Relaxed surfaces of CsAl5Sb4Te2 (I-4m2)

Miller indices refer to the conventional cell with roughly a = 4.3 Å, c = 40.4 Å. A slab's termination, or an adsorbate's site, needn't be the most stable one. Unless it was free, the lattice is the bulk crystal's, which may come from another functional.

A (001) slab (10 Al, 2 Cs, 8 Sb and 4 Te atoms), relaxed in r2SCAN+rVV10:
24
Lattice="6.1384 0 0 0 6.1384 0 0 0 36.5236" pbc="T T F"
Cs 1.535 1.535 8.593
Te 4.604 1.535 10.552
Te 1.535 4.604 10.553
Al 3.096 3.095 12.098
Al 6.112 6.113 12.098
Sb 1.535 1.535 13.602
Sb 4.604 4.604 13.663
Al 3.054 0.012 15.175
Al 0.015 3.058 15.175
Sb 4.604 1.535 16.715
Sb 1.535 4.604 16.723
Al 6.132 0 18.262
Al 3.076 3.069 18.262
Sb 1.535 1.535 19.8
Sb 4.604 4.604 19.808
Al 0.015 3.081 21.348
Al 3.054 6.127 21.348
Sb 4.604 1.535 22.86
Sb 1.535 4.604 22.922
Al 6.112 0.025 24.426
Al 3.096 3.044 24.426
Te 1.535 1.535 25.971
Te 4.604 4.604 25.972
Cs 1.535 4.604 27.931

A (001) slab (20 Al, 4 Cs, 16 Sb and 8 Te atoms), relaxed in r2SCAN+rVV10 with the first 26 atoms held:
48
Lattice="6.1384 0 0 0 6.1384 0 0 0 56.6672" pbc="T T F"
Al 0 0 18.262
Al 3.069 3.069 18.262
Sb 1.535 1.535 19.801
Sb 4.604 4.604 19.801
Al 3.069 0 21.342
Al 0 3.069 21.342
Sb 4.604 1.535 22.882
Sb 1.535 4.604 22.882
Al 0 0 24.411
Al 3.069 3.069 24.411
Te 1.535 1.535 25.96
Te 4.604 4.604 25.96
Cs 4.604 1.535 28.334
Cs 1.535 4.604 28.334
Te 1.535 1.535 30.707
Te 4.604 4.604 30.707
Al 3.069 0 32.256
Al 0 3.069 32.256
Sb 4.604 1.535 33.785
Sb 1.535 4.604 33.785
Al 0 0 35.325
Al 3.069 3.069 35.325
Sb 1.535 1.535 36.866
Sb 4.604 4.604 36.866
Al 3.069 0 38.405
Al 0 3.069 38.405
Cs 1.535 1.535 8.589
Te 4.604 1.535 10.55
Te 1.535 4.604 10.55
Al 3.095 3.095 12.097
Al 6.113 6.113 12.097
Sb 1.535 1.535 13.602
Sb 4.604 4.604 13.662
Al 3.057 0.012 15.175
Al 0.013 3.057 15.175
Sb 4.604 1.535 16.719
Sb 1.535 4.604 16.72
Sb 4.604 1.535 39.948
Sb 1.535 4.604 39.949
Al 3.082 3.081 41.492
Al 6.126 6.126 41.492
Sb 1.535 1.535 43.006
Sb 4.604 4.604 43.065
Al 3.044 0.025 44.57
Al 0.025 3.044 44.57
Te 4.604 1.535 46.117
Te 1.535 4.604 46.117
Cs 4.604 4.604 48.078
